Relaxed structures: Li2TeF6

In Li2TeF6, every Li atom was replaced by Na, Cu or Ag. Each began in the structure of Li2TeF6, and the atoms and the lattice relaxed within its symmetry.

Li2TeF6 (P-31m), relaxed in LDA (GPAW):
{"group": "P-31m", "cell": {"a": 4.95, "c": 4.618}, "sites": [["F", "6k", 0, 0.3384, 0.2395], ["Li", "2c", "1/3", "2/3", 0], ["Te", "1b", 0, 0, 0.5]]}

Li2TeF6 (P-31m), relaxed in AM05 (VASP):
{"group": "P-31m", "cell": {"a": 5.093, "c": 4.723}, "sites": [["F", "6k", 0, 0.3324, 0.2404], ["Li", "2c", "1/3", "2/3", 0], ["Te", "1b", 0, 0, 0.5]]}

Li2TeF6 (P-31m), relaxed in LDA+U (SIESTA):
{"group": "P-31m", "cell": {"a": 4.961, "c": 4.64}, "sites": [["F", "6k", 0, 0.3462, 0.2359], ["Li", "2c", "1/3", "2/3", 0], ["Te", "1b", 0, 0, 0.5]]}

Na2TeF6 (P-31m), relaxed in PBEsol (our DFT code):
{"group": "P-31m", "cell": {"a": 5.609, "c": 4.853}, "sites": [["F", "6k", 0, 0.306, 0.2549], ["Na", "2c", "1/3", "2/3", 0], ["Te", "1b", 0, 0, 0.5]]}

Na2TeF6 (P-31m), relaxed in r2SCAN (our DFT code):
{"group": "P-31m", "cell": {"a": 5.547, "c": 4.852}, "sites": [["F", "6k", 0, 0.309, 0.2543], ["Na", "2c", "1/3", "2/3", 0], ["Te", "1b", 0, 0, 0.5]]}

Na2TeF6 (P-31m), relaxed in LDA+U (SIESTA):
{"group": "P-31m", "cell": {"a": 5.542, "c": 4.69}, "sites": [["F", "6k", 0, 0.3153, 0.2499], ["Na", "2c", "1/3", "2/3", 0], ["Te", "1b", 0, 0, 0.5]]}

Cu2TeF6 (P-31m), unstable to distortion according to a learned potential, relaxed in PBEsol (our DFT code):
{"group": "P-31m", "cell": {"a": 5.176, "c": 5.185}, "sites": [["Cu", "2c", "1/3", "2/3", 0], ["F", "6k", 0, 0.3247, 0.2434], ["Te", "1b", 0, 0, 0.5]]}

Cu2TeF6 (P-31m), unstable to distortion according to a learned potential, relaxed in r2SCAN (our DFT code):
{"group": "P-31m", "cell": {"a": 5.167, "c": 5.224}, "sites": [["Cu", "2c", "1/3", "2/3", 0], ["F", "6k", 0, 0.3236, 0.2466], ["Te", "1b", 0, 0, 0.5]]}

Cu2TeF6 (P-31m), unstable to distortion according to a learned potential, relaxed in LDA+U (SIESTA):
{"group": "P-31m", "cell": {"a": 5.162, "c": 5.047}, "sites": [["Cu", "2c", "1/3", "2/3", 0], ["F", "6k", 0, 0.3314, 0.2423], ["Te", "1b", 0, 0, 0.5]]}

Ag2TeF6 (P-31m), unstable to distortion according to a learned potential, relaxed in PBEsol (our DFT code) (doubtful: it relaxed to a cell whose proportions differ from the given one's by over 8%):
{"group": "P-31m", "cell": {"a": 5.566, "c": 5.387}, "sites": [["Ag", "2c", "1/3", "2/3", 0], ["F", "6k", 0, 0.3013, 0.2705], ["Te", "1b", 0, 0, 0.5]]}

Ag2TeF6 (P-31m), unstable to distortion according to a learned potential, relaxed in r2SCAN (our DFT code) (doubtful: it relaxed to a cell whose proportions differ from the given one's by over 8%):
{"group": "P-31m", "cell": {"a": 5.588, "c": 5.386}, "sites": [["Ag", "2c", "1/3", "2/3", 0], ["F", "6k", 0, 0.3001, 0.2713], ["Te", "1b", 0, 0, 0.5]]}

Ag2TeF6 (P-31m), unstable to distortion according to a learned potential, relaxed in AM05 (VASP):
{"group": "P-31m", "cell": {"a": 5.653, "c": 5.317}, "sites": [["Ag", "2c", "1/3", "2/3", 0], ["F", "6k", 0, 0.2975, 0.2689], ["Te", "1b", 0, 0, 0.5]]}
